Relaxed crystal structures

NH4AlF4 (P42/mbc), relaxed in r2SCAN+rVV10:
{"group": "P4_2/mbc", "cell": {"a": 5.016, "c": 12.609}, "sites": [["N", "4b", 0, 0, 0.25], ["H", "16i", 0.0013, 0.1684, 0.2033], ["Al", "4c", 0, 0.5, 0], ["F", "8f", 0, 0.5, 0.1407], ["F", "8h", 0.1958, 0.1962, 0]]}

BaBeF4 (Pnma), relaxed in r2SCAN+rVV10:
{"group": "Pnma", "cell": {"a": 8.835, "b": 5.215, "c": 7.003}, "sites": [["Ba", "4c", 0.1869, 0.25, 0.1552], ["Be", "4c", 0.055, 0.25, 0.694], ["F", "4c", 0.1771, 0.25, 0.5378], ["F", "4c", 0.3901, 0.25, 0.8735], ["F", "8d", 0.0804, 0.0108, 0.8224]]}

Li2(BF4)F (I41/amd), relaxed in r2SCAN+rVV10:
{"group": "I4_1/amd", "origin": 2, "cell": {"a": 5.141, "c": 11.789}, "sites": [["Li", "8c", 0, 0, 0], ["B", "4b", 0, 0.25, 0.375], ["F", "4a", 0, 0.75, 0.125], ["F", "16h", 0, 0.0264, 0.3076]]}

Sr2BN2F (Pnma), relaxed in r2SCAN+rVV10:
{"group": "Pnma", "cell": {"a": 9.837, "b": 3.889, "c": 10.145}, "sites": [["Sr", "4c", 0.0254, 0.25, 0.1618], ["Sr", "4c", 0.1767, 0.25, 0.5195], ["B", "4c", 0.2285, 0.25, 0.8277], ["N", "4c", 0.1463, 0.25, 0.9341], ["N", "4c", 0.3179, 0.25, 0.7296], ["F", "4c", 0.4533, 0.25, 0.1003]]}

BaAl(BO3)F2 (P63/m), relaxed in r2SCAN+rVV10:
{"group": "P6_3/m", "cell": {"a": 4.87, "c": 9.274}, "sites": [["Ba", "2b", 0, 0, 0], ["Al", "2c", "1/3", "2/3", 0.25], ["B", "2d", "2/3", "1/3", 0.25], ["O", "6h", 0.3809, 0.0557, 0.25], ["F", "4f", "1/3", "2/3", 0.0519]]}
